Relaxed structures: P63mc ZnO(10-10) on I41/amd CaCrO4(110)

2 cells of ZnO(10-10) on 1 of CaCrO4(110), with [1-213] along [1-1-1]; the film is strained by −1.9% and −3.2% in the plane and +3.0% along its normal. The learned potential PET-MAD placed the film on the substrate, for up to three pairs of terminations. DFT then relaxed up to 6 Å on each side of the interface, with the rest of the substrate held and the rest of the film rigid, and the same atoms of each slab alone.

The interface (8 Ca, 8 Cr, 64 O and 32 Zn atoms), relaxed in r2SCAN+rVV10:
112
Lattice="5.9858 0 0 -2.7164 5.3339 0 0 0 56" pbc="T T F"
O 4.767 1.315 6.741
O -1.49 4.009 6.731
Cr 4.626 2.664 7.632
Ca 0.272 5.333 7.808
O 3.267 2.35 8.544
O -0.013 2.98 8.558
O 1.309 0.356 9.328
O 1.951 4.981 9.337
Cr 5.985 0 10.246
Ca 1.634 2.667 10.207
O -0.249 1.328 11.164
O 3.524 4.003 11.159
O 2.731 1.326 11.849
O 0.539 4.006 11.852
Cr 2.993 0 12.773
Ca -1.358 2.667 12.773
O 4.31 0.377 13.699
O -1.04 4.957 13.699
O 0.318 2.29 14.399
O 2.952 3.044 14.399
Ca 0 0 15.325
Cr 1.635 2.667 15.325
O 1.897 1.322 16.25
O 1.373 4.011 16.25
O 4.889 1.322 16.95
O -1.62 4.011 16.95
Ca 2.993 0 17.876
Cr -1.358 2.667 17.876
O 3.311 2.29 18.802
O -0.041 3.044 18.802
O 1.317 0.377 19.502
O 1.952 4.957 19.502
Cr 0 0 20.428
Ca 1.635 2.667 20.428
O 3.538 3.995 21.328
O -0.259 1.324 21.356
O 2.74 1.311 22.049
O 0.582 3.99 22.101
Ca 4.591 2.667 22.942
Cr 0.274 5.328 22.995
O -1.064 4.944 23.869
O 4.245 0.396 23.965
O 2.823 3.216 24.438
O 0.169 2.282 24.624
Cr 1.574 2.706 25.381
Ca -2.601 5.284 25.569
O 2.004 1.346 26.099
O 1.286 3.964 26.452
O -1.669 5.031 27.892
Zn 0.062 4.164 28.018
O 2.855 2.408 28.259
Zn 4.389 1.48 28.545
Zn 1.474 1.312 28.94
O -0.101 2.492 29.056
Zn 3.103 4.081 29.083
O 1.407 5.053 29.154
O 1.929 1.077 30.901
Zn 3.595 0.067 31.014
Zn -0.648 2.765 30.953
O 3.654 3.764 30.958
O 4.955 1.117 31.948
Zn 2.329 2.702 31.919
Zn 0.636 0.076 31.959
O 0.661 3.744 31.99
Zn 4.467 1.397 33.824
O 2.793 2.429 33.813
Zn 0.116 4.064 33.824
O -1.558 5.096 33.813
Zn 1.475 1.399 34.833
O -0.202 2.428 34.843
Zn 3.11 4.066 34.833
O 1.432 5.095 34.843
Zn 3.65 0.064 36.707
O 1.975 1.095 36.696
Zn -0.702 2.731 36.707
O 3.61 3.762 36.696
Zn 0.657 0.066 37.716
O 4.966 1.094 37.726
Zn 2.292 2.733 37.716
O 0.615 3.761 37.726
Zn 4.467 1.397 39.59
O 2.793 2.429 39.579
Zn 0.116 4.064 39.59
O -1.558 5.096 39.579
Zn 1.475 1.399 40.599
O -0.202 2.428 40.609
Zn 3.11 4.066 40.599
O 1.432 5.095 40.609
Zn 3.65 0.064 42.473
O 1.975 1.095 42.462
Zn -0.702 2.731 42.473
O 3.61 3.762 42.462
Zn 0.657 0.066 43.482
O 4.966 1.094 43.492
Zn 2.292 2.733 43.482
O 0.615 3.761 43.492
O 2.809 2.424 45.329
O -1.542 5.091 45.329
Zn 4.485 1.392 45.373
Zn 0.134 4.059 45.373
Zn 1.466 1.411 46.301
Zn 3.1 4.078 46.301
O -0.199 2.43 46.392
O 1.436 5.097 46.392
O 1.991 1.094 48.185
O 3.626 3.761 48.185
Zn 3.647 0.076 48.333
Zn -0.704 2.743 48.333
Zn 0.49 0.179 48.913
Zn 2.125 2.846 48.913
O 4.942 1.117 49.263
O 0.591 3.784 49.263

The slab of I41/amd CaCrO4(110) alone (8 Ca, 8 Cr and 32 O atoms), relaxed in r2SCAN+rVV10:
48
Lattice="5.9858 0 0 -2.7164 5.3339 0 0 0 33.6" pbc="T T F"
O 4.767 1.315 6.942
O -1.49 4.009 6.933
Cr 4.626 2.664 7.834
Ca 0.272 5.333 8.01
O 3.267 2.35 8.746
O -0.013 2.98 8.76
O 1.309 0.356 9.53
O 1.951 4.981 9.539
Cr 5.985 0 10.448
Ca 1.634 2.667 10.409
O -0.249 1.328 11.366
O 3.524 4.003 11.361
O 2.731 1.326 12.051
O 0.539 4.006 12.054
Cr 2.993 0 12.975
Ca -1.358 2.667 12.975
O 4.31 0.377 13.901
O -1.04 4.957 13.901
O 0.318 2.29 14.601
O 2.952 3.044 14.601
Ca 0 0 15.526
Cr 1.635 2.667 15.526
O 1.897 1.322 16.452
O 1.373 4.011 16.452
O 4.889 1.322 17.152
O -1.62 4.011 17.152
Ca 2.993 0 18.078
Cr -1.358 2.667 18.078
O 3.311 2.29 19.004
O -0.041 3.044 19.004
O 1.317 0.377 19.704
O 1.952 4.957 19.704
Cr 0 0 20.63
Ca 1.635 2.667 20.63
O -0.261 1.327 21.552
O 3.533 4.008 21.553
O 2.744 1.331 22.238
O 0.528 4.004 22.24
Cr 2.993 0.001 23.154
Ca 4.627 2.666 23.196
O 4.305 0.354 24.07
O -1.039 4.982 24.066
O 0.282 2.346 24.848
O 2.987 2.988 24.848
Ca 0 0 25.596
Cr 1.634 2.669 25.766
O 1.775 1.326 26.667
O 1.495 4.018 26.659

The strained slab of P63mc ZnO(10-10) alone (32 O and 32 Zn atoms), relaxed in r2SCAN+rVV10:
64
Lattice="5.9858 0 0 -2.7164 5.3339 0 0 0 34.56" pbc="T T F"
O 2.752 2.459 6.67
O -1.595 5.123 6.67
Zn 4.285 1.521 7.02
Zn -0.061 4.185 7.02
Zn 1.458 1.416 7.6
Zn 3.094 4.085 7.6
O -0.2 2.433 7.748
O 1.436 5.103 7.748
O 1.962 1.105 9.54
O 3.597 3.772 9.54
Zn 3.625 0.085 9.633
Zn -0.726 2.752 9.632
Zn 0.66 0.067 10.561
O 4.968 1.097 10.604
Zn 2.295 2.734 10.56
O 0.617 3.764 10.604
O 2.778 2.437 12.441
O -1.573 5.104 12.441
Zn 4.452 1.405 12.451
Zn 0.101 4.072 12.451
Zn 1.46 1.408 13.46
O -0.217 2.436 13.47
Zn 3.095 4.074 13.46
O 1.418 5.103 13.47
Zn 3.635 0.072 15.334
O 1.961 1.103 15.324
Zn -0.716 2.739 15.334
O 3.595 3.77 15.324
Zn 0.643 0.074 16.343
Zn 2.278 2.741 16.343
O 4.952 1.102 16.353
O 0.6 3.769 16.353
Zn 4.452 1.405 18.217
O 2.778 2.437 18.207
Zn 0.101 4.072 18.217
O -1.573 5.104 18.207
Zn 1.46 1.408 19.226
O -0.217 2.436 19.236
Zn 3.095 4.074 19.226
O 1.418 5.103 19.236
Zn 3.635 0.072 21.1
O 1.961 1.103 21.09
Zn -0.716 2.739 21.1
O 3.595 3.77 21.09
Zn 0.643 0.074 22.109
O 4.952 1.102 22.119
Zn 2.278 2.741 22.109
O 0.6 3.769 22.119
Zn 4.471 1.4 24
O 2.794 2.432 23.956
Zn 0.119 4.067 24
O -1.557 5.099 23.956
Zn 1.451 1.419 24.928
Zn 3.086 4.086 24.928
O -0.213 2.438 25.019
O 1.421 5.105 25.019
O 1.976 1.102 26.813
O 3.611 3.769 26.813
Zn 3.633 0.085 26.96
Zn -0.718 2.751 26.96
Zn 0.475 0.187 27.54
Zn 2.11 2.854 27.54
O 4.928 1.125 27.89
O 0.577 3.792 27.89
